Relaxed structures: R-3m Bi2GeTe4(0001) on Fm-3m Cs2SnCl6(111)

3 cells of Bi2GeTe4(0001) on 1 of Cs2SnCl6(111), with [1-100] along [10-1]; the film is strained by −3.1% and −3.1% in the plane and +3.5% along its normal. The learned potential PET-MAD placed the film on the substrate, for up to three pairs of terminations. DFT then relaxed up to 6 Å on each side of the interface, with the rest of the substrate held and the rest of the film rigid, and the same atoms of each slab alone.

The interface (12 Bi, 24 Cl, 8 Cs, 6 Ge, 4 Sn and 24 Te atoms), relaxed in r2SCAN+rVV10:
78
Lattice="7.2744 0 0 -3.6372 6.2998 0 0 0 64" pbc="T T F"
Cs -0.001 4.2 6.94
Cl 1.733 1.007 6.954
Cl 5.534 1.004 6.957
Cl 3.634 4.295 6.952
Sn 7.271 0.001 8.354
Cl -0.002 1.998 9.787
Cl -1.909 5.303 9.786
Cl 1.906 5.302 9.786
Cs 3.64 2.105 9.887
Cs 0 0 12.858
Cl 3.637 0.098 12.927
Cl 1.904 3.101 12.927
Cl 5.371 3.101 12.927
Sn 3.637 2.1 14.342
Cl 1.904 1.099 15.758
Cl 5.371 1.099 15.758
Cl 3.637 4.102 15.758
Cs 0 4.2 15.827
Cs 3.637 2.1 18.797
Cl 0 2.198 18.867
Cl -1.734 5.201 18.867
Cl 1.734 5.201 18.867
Sn 0 4.2 20.282
Cl -1.734 3.199 21.698
Cl 1.734 3.199 21.698
Cl 0 6.202 21.698
Cs 0 0 21.767
Cs -0.006 4.194 24.737
Cl 5.561 1.002 24.809
Cl 3.651 4.311 24.808
Cl 1.729 0.997 24.853
Sn 3.626 6.29 26.276
Cs 3.66 2.107 27.576
Cl 1.835 5.254 27.586
Cl -0.029 1.978 27.695
Cl -1.935 5.281 27.695
Te 2.59 1.55 31.223
Te -1.025 3.651 31.163
Te 2.616 5.767 31.178
Bi 0.15 1.557 32.995
Bi 3.828 3.671 32.978
Bi 0.196 5.738 32.982
Te 5.026 1.554 35.137
Te 1.402 3.657 35.142
Te -2.239 5.758 35.141
Ge 2.606 1.555 36.829
Ge -1.031 3.655 36.829
Ge 2.606 5.755 36.829
Te 0.183 1.556 38.523
Te 3.82 3.656 38.523
Te 0.183 5.756 38.523
Bi 5.032 1.557 40.679
Bi 1.394 3.657 40.679
Bi -2.243 5.757 40.679
Te 2.608 1.555 42.488
Te -1.029 3.655 42.488
Te 2.608 5.755 42.488
Te 0.183 1.556 45.757
Te 3.82 3.656 45.757
Te 0.183 5.756 45.757
Bi 5.032 1.558 47.569
Bi 1.395 3.658 47.569
Bi -2.242 5.758 47.569
Te 2.608 1.556 49.727
Te -1.029 3.655 49.727
Te 2.608 5.755 49.727
Ge 0.181 1.555 51.42
Ge 3.818 3.655 51.42
Ge 0.181 5.755 51.42
Te 5.034 1.557 53.103
Te 1.397 3.657 53.103
Te -2.24 5.757 53.103
Bi 2.611 1.559 55.267
Bi -1.026 3.659 55.267
Bi 2.611 5.759 55.267
Te 0.186 1.556 57.073
Te 3.823 3.656 57.073
Te 0.186 5.756 57.073

The strained slab of R-3m Bi2GeTe4(0001) alone (12 Bi, 6 Ge and 24 Te atoms), relaxed in r2SCAN+rVV10:
42
Lattice="7.2744 0 0 -3.6372 6.2998 0 0 0 40.32" pbc="T T F"
Te 2.611 1.558 7.22
Te -1.026 3.658 7.22
Te 2.611 5.758 7.22
Bi 0.186 1.557 9.016
Bi 3.823 3.657 9.016
Bi 0.186 5.757 9.016
Te 5.035 1.557 11.177
Te 1.398 3.657 11.177
Te -2.239 5.757 11.177
Ge 2.608 1.555 12.866
Ge -1.029 3.655 12.866
Ge 2.608 5.755 12.866
Te 0.185 1.556 14.56
Te 3.822 3.656 14.56
Te 0.185 5.756 14.56
Bi 5.033 1.557 16.715
Bi 1.396 3.657 16.715
Bi -2.241 5.757 16.715
Te 2.61 1.555 18.524
Te -1.027 3.655 18.524
Te 2.61 5.755 18.524
Te 0.185 1.556 21.794
Te 3.822 3.656 21.794
Te 0.185 5.756 21.794
Bi 5.034 1.558 23.605
Bi 1.397 3.658 23.605
Bi -2.24 5.758 23.605
Te 2.61 1.556 25.764
Te -1.027 3.656 25.764
Te 2.61 5.755 25.764
Ge 0.183 1.555 27.456
Ge 3.82 3.655 27.456
Ge 0.183 5.755 27.456
Te 5.036 1.557 29.139
Te 1.399 3.657 29.139
Te -2.239 5.757 29.139
Bi 2.613 1.559 31.303
Bi -1.024 3.659 31.303
Bi 2.613 5.759 31.303
Te 0.188 1.556 33.11
Te 3.825 3.656 33.11
Te 0.188 5.756 33.11
